Relaxed point defects in Sr2AuGe2 (C2/m)

Each is one defect in a periodic cell, named by the atoms that it adds and removes. Nearby atoms may have rearranged, and its site needn't be the most stable one. Unless it was free, the lattice is the bulk crystal's, which may come from another functional.

One interstitial B atom (Au14BGe28Sr28), relaxed in r2SCAN with the lattice free:
71
Lattice="11.5877 0 0.1356 -16.7818 0 10.0691 50.9451 -15.8426 -19.9349" pbc="T T T"
Ge 50.005 -15.839 -19.142
Au 55.065 -15.839 -18.19
Sr 58.399 -15.839 -18.247
Ge 53.113 -15.839 -16.364
Sr 49.926 -15.839 -15.898
Sr 44.162 -13.645 -15.92
Ge 47.589 -13.572 -15.902
B 42.545 -15.839 -14.884
Sr 40.928 -13.645 -13.848
Ge 43.267 -11.334 -13.793
Sr 46.67 -11.313 -13.802
Sr 46.751 -15.839 -13.733
Ge 49.089 -13.572 -13.729
Ge 43.565 -15.839 -13.268
Au 35.855 -13.556 -11.735
Au 41.622 -11.307 -11.683
Sr 38.278 -15.839 -11.385
Au 41.612 -15.839 -11.442
Sr 38.265 -11.285 -11.371
Sr 44.111 -13.477 -11.179
Ge 29.221 -9.057 -10.781
Ge 35.03 -11.266 -10.714
Ge 40.833 -13.534 -10.617
Ge 46.673 -15.839 -10.49
Ge 27.5 -9.057 -9.053
Ge 33.278 -11.266 -8.984
Ge 39.063 -13.534 -8.946
Sr 35.785 -13.477 -8.383
Sr 24.254 -9.039 -8.416
Sr 30.042 -11.285 -8.327
Sr 30.047 -6.797 -8.348
Au 32.453 -13.556 -7.963
Au 26.686 -11.307 -8.015
Au 26.693 -6.806 -8.013
Au 32.487 -9.03 -7.945
Ge 25.041 -11.334 -5.905
Sr 21.636 -6.779 -5.897
Ge 25.039 -6.799 -5.906
Sr 33.226 -11.313 -5.761
Sr 27.43 -9.057 -5.829
Ge 30.832 -9.036 -5.838
Ge 14.9 -6.799 -3.859
Sr 18.303 -6.779 -3.868
Sr 12.507 -4.523 -3.936
Sr 24.097 -9.057 -3.8
Ge 20.694 -9.036 -3.791
Ge 20.692 -4.501 -3.792
Au 13.246 -6.806 -1.752
Au 19.039 -9.03 -1.684
Au 19.046 -4.529 -1.682
Au 13.279 -2.28 -1.734
Sr 15.69 -4.551 -1.37
Sr 15.685 -9.039 -1.349
Sr 21.479 -6.797 -1.281
Sr 9.948 -2.359 -1.314
Ge 6.67 -2.302 -0.751
Ge 12.454 -4.57 -0.713
Ge 18.233 -6.779 -0.645
Ge 4.899 -2.302 0.92
Ge 10.702 -4.57 1.017
Ge 16.512 -6.779 1.084
Sr 1.621 -2.359 1.482
Sr 7.467 -4.551 1.674
Au 4.111 -4.529 1.986
Au 9.878 -2.28 2.038
Ge -3.356 -2.264 4.032
Sr -0.938 -4.523 4.105
Ge 2.465 -4.501 4.096
Sr 4.805 -2.191 4.151
Ge -1.857 -2.264 6.205
Sr 1.57 -2.191 6.223
